Relaxed structures: Os(0001) on ZrC(001) (rock salt structure)

The metal film is strained to fit the substrate, and the learned potential PET-MAD placed it. DFT then relaxed the substrate's upper half and the film's two nearest planes, with the rest of the film rigid.

The substrate's slab alone (32 C and 32 Zr atoms), relaxed in r2SCAN+rVV10:
64
Lattice="3.3255 3.3255 0 -13.3021 13.3021 0 0 0 26.9231" pbc="T T F"
C 0 3.325 5.5
C 3.326 3.325 5.5
C -3.325 6.65 5.5
C -6.651 6.65 5.5
C 0 6.65 5.5
C -9.976 9.976 5.5
C -6.651 9.976 5.5
C -9.976 13.301 5.5
Zr -1.663 1.663 5.564
Zr 1.663 1.663 5.564
Zr -4.988 4.988 5.564
Zr -1.663 4.988 5.564
Zr -8.314 8.314 5.564
Zr -4.988 8.314 5.564
Zr -11.639 11.639 5.564
Zr -8.314 11.639 5.564
Zr 0 0 7.835
C -1.663 1.663 7.835
C 1.663 1.663 7.835
Zr -3.325 3.325 7.835
Zr 0 3.325 7.835
C -4.988 4.988 7.835
C -1.663 4.988 7.835
Zr -6.651 6.651 7.835
Zr -3.325 6.651 7.835
C -8.314 8.314 7.835
C -4.988 8.314 7.835
Zr -9.977 9.977 7.835
Zr -6.651 9.977 7.835
C -11.639 11.639 7.835
C -8.314 11.639 7.835
Zr -9.977 13.302 7.835
C 0 0 10.193
Zr -1.663 1.663 10.165
Zr 1.663 1.663 10.165
C -3.325 3.325 10.193
C 0 3.326 10.193
Zr -4.988 4.988 10.165
Zr -1.663 4.988 10.165
C -6.651 6.651 10.193
C -3.325 6.651 10.193
Zr -8.314 8.314 10.165
Zr -4.988 8.314 10.165
C -9.976 9.977 10.193
C -6.651 9.976 10.193
Zr -11.639 11.639 10.165
Zr -8.314 11.639 10.165
C -9.976 13.302 10.193
Zr 0 0 12.448
Zr -3.326 3.326 12.448
Zr 0 3.326 12.448
Zr -6.651 6.651 12.448
Zr -3.326 6.651 12.448
Zr -9.977 9.977 12.448
Zr -6.651 9.977 12.448
Zr -9.977 13.302 12.448
C -1.663 1.663 12.506
C 1.663 1.663 12.506
C -4.988 4.989 12.506
C -1.663 4.989 12.506
C -8.314 8.314 12.506
C -4.988 8.314 12.506
C -11.639 11.64 12.506
C -8.314 11.64 12.506

The strained film alone (56 Os atoms), relaxed in r2SCAN+rVV10:
56
Lattice="3.3255 3.3255 0 -13.3021 13.3021 0 0 0 26.9231" pbc="T T F"
Os -0.365 2.241 14.614
Os 2.248 2.954 14.614
Os -2.266 4.141 14.614
Os 0.347 4.854 14.614
Os -4.166 6.041 14.614
Os -1.553 6.754 14.614
Os -6.066 7.942 14.614
Os -3.453 8.654 14.614
Os -7.966 9.842 14.614
Os -5.354 10.555 14.614
Os -9.867 11.742 14.614
Os -7.254 12.455 14.614
Os -11.767 13.643 14.614
Os -9.154 14.355 14.614
Os 1.142 1.848 16.716
Os -0.758 3.748 16.716
Os 1.854 4.461 16.716
Os -2.659 5.648 16.716
Os -0.046 6.361 16.716
Os -4.559 7.549 16.716
Os -1.946 8.261 16.716
Os -6.459 9.449 16.716
Os -3.846 10.162 16.716
Os -8.36 11.349 16.716
Os -5.747 12.062 16.716
Os -10.26 13.25 16.716
Os -7.647 13.962 16.716
Os -9.547 15.863 16.716
Os -0.365 2.241 18.883
Os 2.248 2.954 18.883
Os -2.265 4.141 18.883
Os 0.347 4.854 18.883
Os -4.166 6.042 18.883
Os -1.553 6.754 18.883
Os -6.066 7.942 18.883
Os -3.453 8.655 18.883
Os -7.966 9.842 18.883
Os -5.353 10.555 18.883
Os -9.867 11.743 18.883
Os -7.254 12.455 18.883
Os -11.767 13.643 18.883
Os -9.154 14.355 18.883
Os 1.139 1.845 21.038
Os -0.761 3.746 21.038
Os 1.852 4.458 21.038
Os -2.661 5.646 21.038
Os -0.049 6.358 21.038
Os -4.562 7.546 21.038
Os -1.949 8.259 21.038
Os -6.462 9.446 21.038
Os -3.849 10.159 21.038
Os -8.362 11.347 21.038
Os -5.749 12.059 21.038
Os -10.263 13.247 21.038
Os -7.65 13.96 21.038
Os -9.55 15.86 21.038
